Relaxed structures: Fr4HfTe4

In Fr4HfTe4, a fraction x of the Hf atoms was replaced by Zr. Every composition used one cell of 18 atoms with 2 of these sites, and the atoms and the lattice relaxed.

Fr4HfTe4 (Fmm2), relaxed in HSE06 (VASP):
{"group": "Fmm2", "cell": {"a": 11.186, "b": 11.19, "c": 15.587}, "sites": [["Fr", "8c", 0, 0.1986, 0.3583], ["Fr", "8d", 0.1985, 0, 0.6417], ["Hf", "4a", 0, 0, 0], ["Te", "8c", 0, 0.1966, 0.1029], ["Te", "8d", 0.1966, 0, 0.8971]]}

Fr4HfTe4 (Fmm2), relaxed in PBEsol (VASP):
{"group": "Fmm2", "cell": {"a": 10.938, "b": 10.939, "c": 15.357}, "sites": [["Fr", "8c", 0, 0.1982, 0.358], ["Fr", "8d", 0.1981, 0, 0.642], ["Hf", "4a", 0, 0, 0], ["Te", "8c", 0, 0.2007, 0.104], ["Te", "8d", 0.2007, 0, 0.896]]}

Fr4HfTe4 (Fmm2), relaxed in r2SCAN (VASP):
{"group": "Fmm2", "cell": {"a": 11.14, "b": 11.141, "c": 15.637}, "sites": [["Fr", "8c", 0, 0.1965, 0.3573], ["Fr", "8d", 0.1965, 0, 0.6427], ["Hf", "4a", 0, 0, 0], ["Te", "8c", 0, 0.1981, 0.1026], ["Te", "8d", 0.1981, 0, 0.8974]]}

Fr8HfZrTe8 (Amm2), relaxed in PBEsol (VASP):
{"group": "Amm2", "cell": {"a": 10.95, "b": 10.947, "c": 15.371}, "sites": [["Fr", "4c", 0.1986, 0, 0.3579], ["Fr", "4c", 0.3018, 0, 0.858], ["Fr", "4d", 0, 0.1983, 0.6417], ["Fr", "4e", 0.5, 0.1984, 0.1424], ["Hf", "2b", 0.5, 0, 0.5002], ["Te", "4c", 0.202, 0, 0.1044], ["Te", "4c", 0.2992, 0, 0.6041], ["Te", "4d", 0, 0.2019, 0.8952], ["Te", "4e", 0.5, 0.2009, 0.3964], ["Zr", "2a", 0, 0, 0.9998]]}

Fr8HfZrTe8 (Amm2), relaxed in r2SCAN (VASP):
{"group": "Amm2", "cell": {"a": 11.157, "b": 11.155, "c": 15.648}, "sites": [["Fr", "4c", 0.1971, 0, 0.3573], ["Fr", "4c", 0.3036, 0, 0.8574], ["Fr", "4d", 0, 0.1966, 0.642], ["Fr", "4e", 0.5, 0.1969, 0.1433], ["Hf", "2b", 0.5, 0, 0.5003], ["Te", "4c", 0.1996, 0, 0.1032], ["Te", "4c", 0.3021, 0, 0.6029], ["Te", "4d", 0, 0.1995, 0.896], ["Te", "4e", 0.5, 0.1979, 0.3979], ["Zr", "2a", 0, 0, 0.9996]]}

Fr4ZrTe4 (Fmm2), relaxed in HSE06 (VASP):
{"group": "Fmm2", "cell": {"a": 11.206, "b": 11.21, "c": 15.616}, "sites": [["Fr", "8c", 0, 0.1981, 0.3581], ["Fr", "8d", 0.1981, 0, 0.6419], ["Te", "8c", 0, 0.1978, 0.1035], ["Te", "8d", 0.1978, 0, 0.8965], ["Zr", "4a", 0, 0, 0.9999]]}

Fr4ZrTe4 (Fmm2), relaxed in PBEsol (VASP):
{"group": "Fmm2", "cell": {"a": 10.956, "b": 10.958, "c": 15.382}, "sites": [["Fr", "8c", 0, 0.1986, 0.358], ["Fr", "8d", 0.1985, 0, 0.642], ["Te", "8c", 0, 0.2019, 0.1045], ["Te", "8d", 0.2019, 0, 0.8955], ["Zr", "4a", 0, 0, 0]]}

Fr4ZrTe4 (Fmm2), relaxed in r2SCAN (VASP):
{"group": "Fmm2", "cell": {"a": 11.171, "b": 11.173, "c": 15.666}, "sites": [["Fr", "8c", 0, 0.197, 0.3574], ["Fr", "8d", 0.1969, 0, 0.6426], ["Te", "8c", 0, 0.1994, 0.1034], ["Te", "8d", 0.1994, 0, 0.8966], ["Zr", "4a", 0, 0, 0]]}
